Relaxed surfaces of ZnNb4S8 (P63/mmc)

Miller indices refer to the conventional cell with roughly a = 6.7 Å, c = 12.3 Å. A slab's termination, or an adsorbate's site, needn't be the most stable one. Unless it was free, the lattice is the bulk crystal's, which may come from another functional.

A (0001) slab (16 Nb, 32 S and 4 Zn atoms), relaxed in r2SCAN:
52
Lattice="6.7301 0 0 0 11.6568 0 0 0 27.1237" pbc="T T F"
Zn 0 11.645 7.802
S 1.711 0.984 8.925
S 5.019 0.984 8.925
S 0 3.893 8.888
S 3.365 3.89 8.948
S 1.674 6.808 8.945
S 5.056 6.808 8.945
S 0 9.666 8.918
S 3.365 9.706 8.868
Nb 3.365 5.841 10.441
Nb 1.636 2.966 10.479
Nb 5.094 2.966 10.479
Nb 0 5.773 10.469
Nb 1.766 8.765 10.471
Nb 4.964 8.765 10.471
Nb 3.365 11.564 10.478
Nb 0 11.645 10.554
S 1.724 0.994 12.019
S 5.006 0.994 12.019
S 3.365 3.882 12.025
S 1.669 6.809 12.023
S 5.061 6.809 12.023
S 0 9.651 12.016
S 0 3.893 12.053
S 3.365 9.708 12.063
Zn 3.365 5.833 13.563
Zn 0 11.652 13.56
S 0 1.946 15.099
S 3.365 1.936 15.071
S 1.641 4.834 15.105
S 5.089 4.834 15.105
S 0 7.778 15.061
S 3.365 7.834 15.108
S 1.696 10.676 15.101
S 5.034 10.676 15.101
Nb 1.729 2.862 16.645
Nb 5.001 2.862 16.645
Nb 3.365 5.84 16.569
Nb 0 5.921 16.645
Nb 3.365 0.056 16.655
Nb 1.599 8.721 16.653
Nb 5.131 8.721 16.653
Nb 0 11.644 16.683
S 0 1.938 18.176
S 3.365 1.935 18.236
S 1.654 4.845 18.199
S 5.076 4.845 18.199
S 3.365 7.819 18.205
S 1.691 10.677 18.178
S 5.039 10.677 18.178
S 0 7.78 18.256
Zn 3.365 5.841 19.321

A (0001) slab with H added as an adsorbate (1 H, 16 Nb, 32 S and 4 Zn atoms), relaxed in r2SCAN with the first 35 atoms held:
53
Lattice="6.7301 0 0 0 11.6568 0 0 0 27.1237" pbc="T T F"
Zn 0 11.645 6.552
S 0 3.893 7.638
S 3.365 9.706 7.618
S 1.711 0.984 7.675
S 5.019 0.984 7.675
S 3.365 3.89 7.698
S 1.674 6.808 7.695
S 5.056 6.808 7.695
S 0 9.666 7.668
Nb 1.636 2.966 9.229
Nb 5.094 2.966 9.229
Nb 0 5.773 9.219
Nb 3.365 5.841 9.191
Nb 1.766 8.765 9.221
Nb 4.964 8.765 9.221
Nb 3.365 11.564 9.228
Nb 0 11.645 9.304
S 1.724 0.994 10.769
S 5.006 0.994 10.769
S 0 3.893 10.803
S 3.365 3.882 10.775
S 1.669 6.809 10.773
S 5.061 6.809 10.773
S 0 9.651 10.766
S 3.365 9.708 10.813
Zn 3.365 5.833 12.313
Zn 0 11.652 12.31
S 0 1.946 13.849
S 3.365 1.936 13.821
S 0 7.778 13.811
S 1.641 4.834 13.855
S 5.089 4.834 13.855
S 3.365 7.834 13.858
S 1.696 10.676 13.851
S 5.034 10.676 13.851
Nb 3.365 0.067 15.407
Nb 1.74 2.871 15.397
Nb 4.99 2.871 15.397
Nb 3.365 5.836 15.385
Nb 0 5.915 15.395
Nb 1.607 8.71 15.403
Nb 5.123 8.71 15.403
Nb 0 11.649 15.438
S 0 1.951 16.92
S 1.664 4.848 16.932
S 5.066 4.848 16.933
S 3.365 7.802 16.939
S 1.695 10.676 16.925
S 5.035 10.676 16.925
S 3.365 1.94 16.99
S 0 7.776 16.999
Zn 3.364 5.832 18.372
H 3.359 5.826 19.881

A (0001) slab (16 Nb, 32 S and 4 Zn atoms), relaxed in HSE06+D4 with the first 35 atoms held:
52
Lattice="6.7301 0 0 0 11.6568 0 0 0 27.1237" pbc="T T F"
Zn 0 11.645 6.552
S 0 3.893 7.638
S 3.365 9.706 7.618
S 1.711 0.984 7.675
S 5.019 0.984 7.675
S 3.365 3.89 7.698
S 1.674 6.808 7.695
S 5.056 6.808 7.695
S 0 9.666 7.668
Nb 1.636 2.966 9.229
Nb 5.094 2.966 9.229
Nb 0 5.773 9.219
Nb 3.365 5.841 9.191
Nb 1.766 8.765 9.221
Nb 4.964 8.765 9.221
Nb 3.365 11.564 9.228
Nb 0 11.645 9.304
S 1.724 0.994 10.769
S 5.006 0.994 10.769
S 0 3.893 10.803
S 3.365 3.882 10.775
S 1.669 6.809 10.773
S 5.061 6.809 10.773
S 0 9.651 10.766
S 3.365 9.708 10.813
Zn 3.365 5.833 12.313
Zn 0 11.652 12.31
S 0 1.946 13.849
S 3.365 1.936 13.821
S 0 7.778 13.811
S 1.641 4.834 13.855
S 5.089 4.834 13.855
S 3.365 7.834 13.858
S 1.696 10.676 13.851
S 5.034 10.676 13.851
Nb 3.365 5.844 15.289
Nb 3.365 0.06 15.378
Nb 1.734 2.861 15.365
Nb 4.996 2.861 15.365
Nb 0 5.927 15.363
Nb 1.587 8.721 15.375
Nb 5.143 8.721 15.375
Nb 0 11.645 15.398
S 0 1.934 16.871
S 3.365 1.935 16.936
S 1.652 4.848 16.891
S 5.078 4.848 16.891
S 3.365 7.825 16.897
S 1.692 10.674 16.877
S 5.038 10.674 16.877
S 0 7.778 16.962
Zn 3.365 5.847 18.025

A (0001) slab with H added as an adsorbate (1 H, 16 Nb, 32 S and 4 Zn atoms), relaxed in HSE06+D4 with the first 35 atoms held:
53
Lattice="6.7301 0 0 0 11.6568 0 0 0 27.1237" pbc="T T F"
Zn 0 11.645 6.552
S 0 3.893 7.638
S 3.365 9.706 7.618
S 1.711 0.984 7.675
S 5.019 0.984 7.675
S 3.365 3.89 7.698
S 1.674 6.808 7.695
S 5.056 6.808 7.695
S 0 9.666 7.668
Nb 1.636 2.966 9.229
Nb 5.094 2.966 9.229
Nb 0 5.773 9.219
Nb 3.365 5.841 9.191
Nb 1.766 8.765 9.221
Nb 4.964 8.765 9.221
Nb 3.365 11.564 9.228
Nb 0 11.645 9.304
S 1.724 0.994 10.769
S 5.006 0.994 10.769
S 0 3.893 10.803
S 3.365 3.882 10.775
S 1.669 6.809 10.773
S 5.061 6.809 10.773
S 0 9.651 10.766
S 3.365 9.708 10.813
Zn 3.365 5.833 12.313
Zn 0 11.652 12.31
S 0 1.946 13.849
S 3.365 1.936 13.821
S 0 7.778 13.811
S 1.641 4.834 13.855
S 5.089 4.834 13.855
S 3.365 7.834 13.858
S 1.696 10.676 13.851
S 5.034 10.676 13.851
Nb 3.365 0.074 15.385
Nb 1.76 2.87 15.374
Nb 4.97 2.87 15.374
Nb 3.365 5.838 15.358
Nb 0 5.932 15.37
Nb 1.593 8.703 15.38
Nb 5.137 8.703 15.38
Nb 0 11.64 15.412
S 0 1.951 16.863
S 1.66 4.85 16.88
S 5.07 4.85 16.88
S 3.365 7.804 16.887
S 1.701 10.672 16.879
S 5.03 10.672 16.879
S 3.365 1.937 16.958
S 0 7.777 16.97
Zn 3.365 5.845 18.355
H 3.368 5.829 19.876
